Relaxed surfaces of TiTa2 (P42/mnm)

Miller indices refer to the conventional cell with roughly a = 10.1 Å, c = 5.2 Å. A slab's termination, or an adsorbate's site, needn't be the most stable one. Unless it was free, the lattice is the bulk crystal's, which may come from another functional.

A (201) slab (60 Ta and 30 Ti atoms), relaxed in r2SCAN:
90
Lattice="10.1388 0 0 0 14.486 0 0 0 25.8003" pbc="T T F"
Ta 5.66 8.525 7.742
Ti 2.664 7.989 7.952
Ta 4.054 0.723 8.09
Ta 6.849 1.897 8.218
Ta 8.336 9.273 8.153
Ti 4.562 3.926 8.312
Ti 0.146 7.364 8.286
Ti 5.964 11.14 8.31
Ta 1.344 0.42 8.486
Ti 7.469 6.706 8.728
Ta 3.333 12.219 8.832
Ta 2.083 5.138 8.861
Ta 8.792 14.452 8.867
Ta 9.517 2.83 9.283
Ta 4.742 6.675 9.388
Ta 0.966 9.908 9.422
Ta 6.071 13.913 9.437
Ti 2.38 2.56 9.639
Ta 3.809 9.562 9.84
Ta 8.244 11.271 9.823
Ta 6.84 4.042 9.901
Ti 0.642 12.782 9.979
Ti 9.535 5.535 10.116
Ti 4.983 2.016 10.299
Ta 6.408 8.992 10.384
Ta 1.836 7.074 10.509
Ta 3.146 14.199 10.615
Ta 9.1 8.37 10.815
Ti 7.63 1.489 10.871
Ta 5.382 11.919 11.045
Ta 0.329 1.042 11.064
Ta 4.019 4.649 11.172
Ta 6.95 6.118 11.513
Ti 2.576 11.477 11.456
Ta 8.283 13.255 11.576
Ta 1.281 4.158 11.7
Ti 10.093 10.975 11.944
Ti 4.392 7.67 11.964
Ti 5.647 0.12 12.2
Ta 8.792 3.702 12.212
Ta 3.177 1.724 12.354
Ta 1.816 8.901 12.36
Ti 7.5 10.51 12.509
Ta 6.077 3.206 12.831
Ta 9.774 6.521 12.784
Ta 4.704 10.253 13.016
Ta 1.008 13.568 12.969
Ti 2.431 6.264 13.292
Ta 8.246 0.564 13.446
Ta 6.885 7.873 13.44
Ti 0.577 2.168 13.6
Ta 3.723 13.071 13.589
Ti 9.461 9.104 13.837
Ti 5.024 5.798 13.857
Ta 6.351 12.615 14.1
Ta 3.213 3.519 14.224
Ti 7.645 5.297 14.344
Ta 1.88 10.656 14.287
Ta 9.088 12.125 14.629
Ta 5.399 1.246 14.737
Ta 0.312 4.855 14.755
Ti 2.56 0.798 14.93
Ta 4.03 8.403 14.985
Ta 8.216 2.575 15.185
Ta 6.906 9.699 15.291
Ta 1.339 7.782 15.417
Ti 10.052 0.272 15.501
Ti 4.465 11.239 15.685
Ti 5.712 3.992 15.821
Ta 1.771 12.732 15.9
Ta 3.175 5.503 15.977
Ta 8.879 7.212 15.96
Ti 7.449 14.214 16.162
Ta 1.001 2.861 16.363
Ta 6.035 6.866 16.378
Ta 9.811 10.099 16.412
Ta 4.447 13.944 16.517
Ta 3.723 2.322 16.934
Ta 7.153 11.636 16.939
Ta 8.402 4.555 16.968
Ti 2.4 10.067 17.073
Ta 6.413 1.868 17.314
Ti 0.894 5.633 17.49
Ti 5.216 9.41 17.515
Ti 9.631 12.847 17.488
Ta 1.78 0.391 17.582
Ta 3.266 7.501 17.647
Ta 9.123 1.565 17.711
Ti 7.734 8.785 17.849
Ta 0.591 8.248 18.058

A (211) slab (80 Ta and 40 Ti atoms), relaxed in r2SCAN with the first 43 atoms held:
120
Lattice="11.3823 0 0 -4.7024 13.7015 0 0 0 28.4974" pbc="T T F"
Ti 4.946 11.466 12.048
Ta 3.198 3.569 12.125
Ti 10.016 2.152 12.238
Ta 4.559 6.639 12.245
Ti -0.745 11.305 12.194
Ta -0.506 6.682 12.638
Ta 2.119 10.867 12.617
Ta 8.175 0.05 12.879
Ta 7.708 6.189 12.874
Ta -2.515 9.168 12.917
Ta 3.109 0.437 12.959
Ti 1.974 7.978 13.17
Ta 6.641 13.47 13.348
Ta 5.527 1.787 13.399
Ti 0.989 2.448 13.593
Ti 4.329 9.299 13.593
Ta 7.833 3.109 13.787
Ta 2.017 5.127 13.839
Ti 6.683 10.619 14.016
Ta -1.132 4.458 14.228
Ta 5.185 4.845 14.307
Ta -0.21 9.429 14.27
Ta 0.95 12.408 14.313
Ta -2.219 11.915 14.548
Ta 6.538 7.731 14.57
Ti 3.343 2.743 14.948
Ta 4.098 11.958 14.941
Ti -1.979 7.292 14.992
Ta 10.162 1.327 15.061
Ti 3.712 7.131 15.138
Ti 7.297 0.864 15.458
Ta 0.847 6.669 15.535
Ti 1.606 0.703 15.604
Ti 7.665 5.252 15.648
Ta 2.208 9.739 15.655
Ta 4.47 0.265 16.027
Ta -2.857 9.781 16.048
Ta 5.824 3.15 16.289
Ta 5.357 9.288 16.284
Ta 6.516 12.268 16.327
Ta 0.758 3.537 16.369
Ti -0.377 11.077 16.58
Ta 8.992 2.868 16.757
Ta 4.331 3.293 7.747
Ta 5.731 5.764 7.693
Ta 5.214 12.675 7.777
Ta 0.126 1.277 8.023
Ta 2.804 5.822 7.954
Ti 2.864 1.082 8.165
Ti 8.55 1.21 8.202
Ti 3.32 10.257 8.156
Ta 8.716 5.73 8.415
Ta -1.046 8.525 8.47
Ti 7.305 8.385 8.598
Ti -3.615 12.542 8.749
Ta 5.82 0.4 8.781
Ti 1.604 8.294 8.791
Ta 6.832 3.555 9.069
Ta 1.862 3.613 9.199
Ta 4.542 7.677 9.296
Ta 10.235 3.017 9.467
Ta -0.156 5.987 9.491
Ta 5.685 10.796 9.536
Ta 0.713 10.966 9.607
Ti 4.369 4.852 9.927
Ta 3.17 12.444 9.926
Ta -2.361 10.179 10.056
Ti -1.333 13.044 10.148
Ti 6.687 6.206 10.228
Ta 10.233 0.046 10.367
Ta 4.401 1.993 10.384
Ti -2.389 7.443 10.619
Ta 1.32 1.323 10.723
Ta 7.554 1.671 10.818
Ta 2.163 6.382 10.776
Ta 3.241 9.377 10.811
Ta 8.905 4.591 11.106
Ta 0.115 8.787 11.133
Ta 6.461 8.865 11.438
Ti 0.416 4.174 11.55
Ti 0.988 13.297 11.499
Ta -3.576 11.934 11.591
Ti 6.083 4.007 11.795
Ta 3.209 4.844 16.832
Ti -1.346 5.514 17.018
Ti 1.906 12.445 17.094
Ta 5.496 6.187 17.207
Ta -0.304 8.257 17.284
Ti 8.966 0.029 17.414
Ta 7.895 7.619 17.665
Ta 2.821 7.945 17.707
Ta -2.595 12.525 17.713
Ta 3.324 1.853 17.752
Ta 0.18 1.334 17.895
Ta 4.109 10.837 18.075
Ti 0.975 5.772 18.305
Ta 6.444 1.404 18.404
Ta 7.782 4.494 18.399
Ti 7.006 10.338 18.376
Ti 1.268 10.36 18.708
Ta -1.602 9.823 18.925
Ti 5.033 3.959 18.991
Ta -0.225 12.875 19.013
Ti 5.354 8.316 19.077
Ti -0.836 3.816 19.156
Ta 2.147 3.543 19.339
Ta 6.097 12.833 19.256
Ta 9.127 1.585 19.485
Ta -1.752 6.684 19.525
Ta 3.452 6.203 19.622
Ta 2.925 12.713 19.67
Ti 1.903 0.674 19.93
Ta 0.837 7.922 19.885
Ta 6.688 6.223 19.985
Ti 4.347 1.728 20.322
Ta 3.166 9.182 20.272
Ta -2.936 11.653 20.358
Ti 7.849 8.733 20.497
Ti 7.298 3.136 20.557
Ta 5.504 10.69 20.629
